Relaxed structures: P63/mmc Ru(0001) on Pnma InSbS3(001)

17 cells of Ru(0001) on 3 of InSbS3(001), with [5-720] along [1-10]; the film is strained by +3.5% and −3.7% in the plane and +0.3% along its normal. The learned potential PET-MAD placed the film on the substrate, for up to three pairs of terminations. DFT then relaxed up to 6 Å on each side of the interface, with the rest of the substrate held and the rest of the film rigid, and the same atoms of each slab alone.

The interface (In18Ru102S54Sb18), relaxed in r2SCAN+rVV10:
192
Lattice="3.827 9.3148 0 -11.4809 0 0 0 0 44.8" pbc="T T F"
S -4.783 7.647 6.671
S -0.956 7.647 6.671
S 2.871 7.647 6.671
Sb -6.692 9.114 7.601
Sb -2.865 9.114 7.601
Sb 0.962 9.114 7.601
S -6.695 4.524 7.796
S -2.868 4.524 7.796
S 0.959 4.524 7.796
In -8.607 5.961 8.683
In -4.78 5.961 8.683
In -0.953 5.961 8.683
S -8.612 1.451 9.238
S -4.785 1.451 9.238
S -0.958 1.451 9.238
S -6.693 7.773 9.66
S -2.866 7.773 9.66
S 0.961 7.773 9.66
In -6.692 3.293 10.018
In -2.865 3.293 10.018
In 0.962 3.293 10.018
S -8.605 4.712 10.956
S -4.778 4.712 10.956
S -0.951 4.712 10.956
Sb -8.61 0.223 11.423
Sb -4.783 0.223 11.423
Sb -0.956 0.223 11.423
S -10.524 1.771 12.162
S -6.697 1.771 12.162
S -2.87 1.771 12.162
S -6.697 6.428 13.32
S -2.87 6.428 13.32
S 0.957 6.428 13.32
Sb -8.611 4.899 14.102
Sb -4.784 4.899 14.102
Sb -0.957 4.899 14.102
S -8.611 0.031 14.516
S -4.784 0.031 14.516
S -0.957 0.031 14.516
In -6.697 7.915 15.472
In -2.87 7.915 15.472
In 0.957 7.915 15.472
S -6.697 3.176 15.85
S -2.87 3.176 15.85
S 0.957 3.176 15.85
S -8.611 6.138 16.297
S -4.784 6.138 16.297
S -0.957 6.138 16.297
In -8.611 1.4 16.675
In -4.784 1.4 16.675
In -0.957 1.4 16.675
S -6.697 9.284 17.631
S -2.87 9.284 17.631
S 0.957 9.284 17.631
Sb -6.697 4.416 18.046
Sb -2.87 4.416 18.046
Sb 0.957 4.416 18.046
S -8.611 2.887 18.828
S -4.784 2.887 18.828
S -0.957 2.887 18.828
S -4.784 7.544 19.986
S -0.957 7.544 19.986
S 2.87 7.544 19.986
Sb -2.875 8.991 20.734
Sb 0.996 9.171 20.703
Sb -6.733 9.138 20.865
S -2.87 4.638 21.623
S -6.775 4.638 21.666
S 0.937 4.632 21.928
S -0.916 1.42 22.211
In -4.784 6.209 22.247
In -8.653 6.31 22.292
In -0.954 6.282 22.287
S -4.78 1.367 22.668
S 0.954 8.041 22.881
S -6.663 7.869 22.988
S -2.87 7.875 22.969
S -8.775 1.373 23.11
In -6.753 2.709 23.229
In -2.821 2.699 23.248
In 0.707 2.764 23.672
S -1.362 3.463 25.121
Sb -5.056 5.309 25.428
Sb 2.705 6.797 25.422
Sb -0.559 6.745 25.479
S -9.307 3.891 25.796
S -3.834 8.842 25.81
S -10.85 0.223 25.885
S -3.495 0.57 25.861
S -5.987 2.358 25.867
Ru -6.797 0.885 27.433
Ru -4.237 2.098 27.439
Ru -0.839 8.602 27.441
Ru -1.729 3.207 27.542
Ru -6.239 3.853 27.534
Ru -7.878 8.092 27.485
Ru -5.366 9.186 27.476
Ru 0.712 4.241 27.634
Ru -3.747 4.853 27.641
Ru -8.342 5.299 27.555
Ru -5.819 6.457 27.629
Ru 1.183 6.99 27.613
Ru -3.342 7.558 27.624
Ru -2.173 0.464 27.658
Ru 0.242 1.545 27.665
Ru -8.726 2.661 27.665
Ru -1.348 5.875 27.709
Ru -8.225 1.111 29.643
Ru -3.304 3.314 29.638
Ru -2.355 8.85 29.614
Ru -10.733 0.076 29.726
Ru -3.752 0.606 29.654
Ru -1.262 1.738 29.697
Ru -5.755 2.246 29.667
Ru -10.255 2.795 29.699
Ru -7.753 3.884 29.686
Ru -0.826 4.424 29.715
Ru -5.303 5.016 29.679
Ru 1.659 5.514 29.665
Ru -7.355 6.649 29.675
Ru -0.38 7.181 29.675
Ru -4.887 7.742 29.661
Ru 2.13 8.286 29.666
Ru -2.848 6.072 29.762
Ru -2.229 0.438 31.814
Ru -6.721 0.985 31.79
Ru 0.251 1.534 31.812
Ru -4.249 2.073 31.791
Ru -8.739 2.625 31.823
Ru -1.78 3.178 31.813
Ru -6.263 3.721 31.786
Ru 0.703 4.256 31.807
Ru -3.801 4.803 31.815
Ru -8.29 5.369 31.779
Ru -1.307 5.921 31.807
Ru -5.82 6.46 31.816
Ru 1.157 7.017 31.802
Ru -3.344 7.579 31.788
Ru -7.853 8.101 31.799
Ru -0.864 8.656 31.812
Ru -5.37 9.209 31.789
Ru -10.727 0.054 33.946
Ru -3.748 0.602 33.946
Ru -8.25 1.15 33.946
Ru -1.272 1.698 33.946
Ru -5.774 2.246 33.946
Ru -10.276 2.794 33.946
Ru -3.298 3.342 33.946
Ru -7.8 3.89 33.946
Ru -0.821 4.438 33.946
Ru -5.324 4.986 33.946
Ru 1.655 5.534 33.946
Ru -2.847 6.082 33.946
Ru -7.35 6.63 33.946
Ru -0.371 7.178 33.946
Ru -4.874 7.725 33.946
Ru 2.105 8.273 33.946
Ru -2.397 8.821 33.946
Ru -2.223 0.428 36.097
Ru -6.725 0.976 36.097
Ru 0.253 1.524 36.097
Ru -4.249 2.072 36.097
Ru -8.751 2.62 36.097
Ru -1.773 3.168 36.097
Ru -6.275 3.716 36.097
Ru 0.704 4.264 36.097
Ru -3.799 4.812 36.097
Ru -8.301 5.36 36.097
Ru -1.322 5.908 36.097
Ru -5.825 6.456 36.097
Ru 1.154 7.004 36.097
Ru -3.348 7.552 36.097
Ru -7.851 8.1 36.097
Ru -0.872 8.647 36.097
Ru -5.374 9.195 36.097
Ru -10.743 0.036 38.159
Ru -3.764 0.584 38.159
Ru -8.267 1.132 38.159
Ru -1.288 1.68 38.159
Ru -5.79 2.228 38.159
Ru -10.293 2.776 38.159
Ru -3.314 3.324 38.159
Ru -7.816 3.872 38.159
Ru -0.838 4.42 38.159
Ru -5.34 4.968 38.159
Ru 1.638 5.516 38.159
Ru -2.864 6.064 38.159
Ru -7.366 6.612 38.159
Ru -0.388 7.16 38.159
Ru -4.89 7.707 38.159
Ru 2.089 8.255 38.159
Ru -2.414 8.803 38.159

The strained slab of P63/mmc Ru(0001) alone (Ru102), relaxed in r2SCAN+rVV10:
102
Lattice="3.827 9.3148 0 -11.4809 0 0 0 0 24" pbc="T T F"
Ru -2.191 0.46 6.734
Ru -6.693 1.008 6.734
Ru 0.285 1.556 6.734
Ru -4.217 2.104 6.734
Ru -8.719 2.651 6.734
Ru -1.741 3.199 6.734
Ru -6.243 3.747 6.734
Ru 0.735 4.295 6.734
Ru -3.767 4.843 6.734
Ru -8.269 5.391 6.734
Ru -1.291 5.939 6.734
Ru -5.793 6.487 6.734
Ru 1.186 7.035 6.734
Ru -3.317 7.583 6.734
Ru -7.819 8.131 6.734
Ru -0.84 8.679 6.734
Ru -5.343 9.227 6.734
Ru -10.705 0.071 8.779
Ru -3.726 0.619 8.779
Ru -8.229 1.167 8.779
Ru -1.25 1.715 8.779
Ru -5.752 2.263 8.779
Ru -10.255 2.811 8.779
Ru -3.276 3.359 8.779
Ru -7.778 3.907 8.779
Ru -0.8 4.455 8.779
Ru -5.302 5.003 8.779
Ru 1.677 5.551 8.779
Ru -2.826 6.098 8.779
Ru -7.328 6.646 8.779
Ru -0.349 7.194 8.779
Ru -4.852 7.742 8.779
Ru 2.127 8.29 8.779
Ru -2.375 8.838 8.779
Ru -2.206 0.453 10.913
Ru -6.708 1.001 10.913
Ru 0.27 1.549 10.913
Ru -4.232 2.097 10.913
Ru -8.734 2.645 10.913
Ru -1.756 3.193 10.913
Ru -6.258 3.741 10.913
Ru 0.721 4.289 10.913
Ru -3.782 4.837 10.913
Ru -8.284 5.385 10.913
Ru -1.305 5.933 10.913
Ru -5.808 6.481 10.913
Ru 1.171 7.029 10.913
Ru -3.331 7.577 10.913
Ru -7.834 8.124 10.913
Ru -0.855 8.672 10.913
Ru -5.357 9.22 10.913
Ru -10.709 0.075 13.06
Ru -3.73 0.623 13.06
Ru -8.233 1.171 13.06
Ru -1.254 1.718 13.06
Ru -5.756 2.266 13.06
Ru -10.259 2.814 13.06
Ru -3.28 3.362 13.06
Ru -7.782 3.91 13.06
Ru -0.804 4.458 13.06
Ru -5.306 5.006 13.06
Ru 1.673 5.554 13.06
Ru -2.83 6.102 13.06
Ru -7.332 6.65 13.06
Ru -0.354 7.198 13.06
Ru -4.856 7.746 13.06
Ru 2.123 8.294 13.06
Ru -2.38 8.842 13.06
Ru -2.205 0.449 15.211
Ru -6.707 0.997 15.211
Ru 0.271 1.545 15.211
Ru -4.231 2.093 15.211
Ru -8.734 2.64 15.211
Ru -1.755 3.188 15.211
Ru -6.257 3.736 15.211
Ru 0.721 4.284 15.211
Ru -3.781 4.832 15.211
Ru -8.283 5.38 15.211
Ru -1.305 5.928 15.211
Ru -5.807 6.476 15.211
Ru 1.172 7.024 15.211
Ru -3.331 7.572 15.211
Ru -7.833 8.12 15.211
Ru -0.854 8.668 15.211
Ru -5.357 9.216 15.211
Ru -10.725 0.057 17.273
Ru -3.747 0.605 17.273
Ru -8.249 1.153 17.273
Ru -1.27 1.7 17.273
Ru -5.773 2.248 17.273
Ru -10.275 2.796 17.273
Ru -3.296 3.344 17.273
Ru -7.799 3.892 17.273
Ru -0.82 4.44 17.273
Ru -5.322 4.988 17.273
Ru 1.656 5.536 17.273
Ru -2.846 6.084 17.273
Ru -7.349 6.632 17.273
Ru -0.37 7.18 17.273
Ru -4.872 7.728 17.273
Ru 2.106 8.276 17.273
Ru -2.396 8.824 17.273
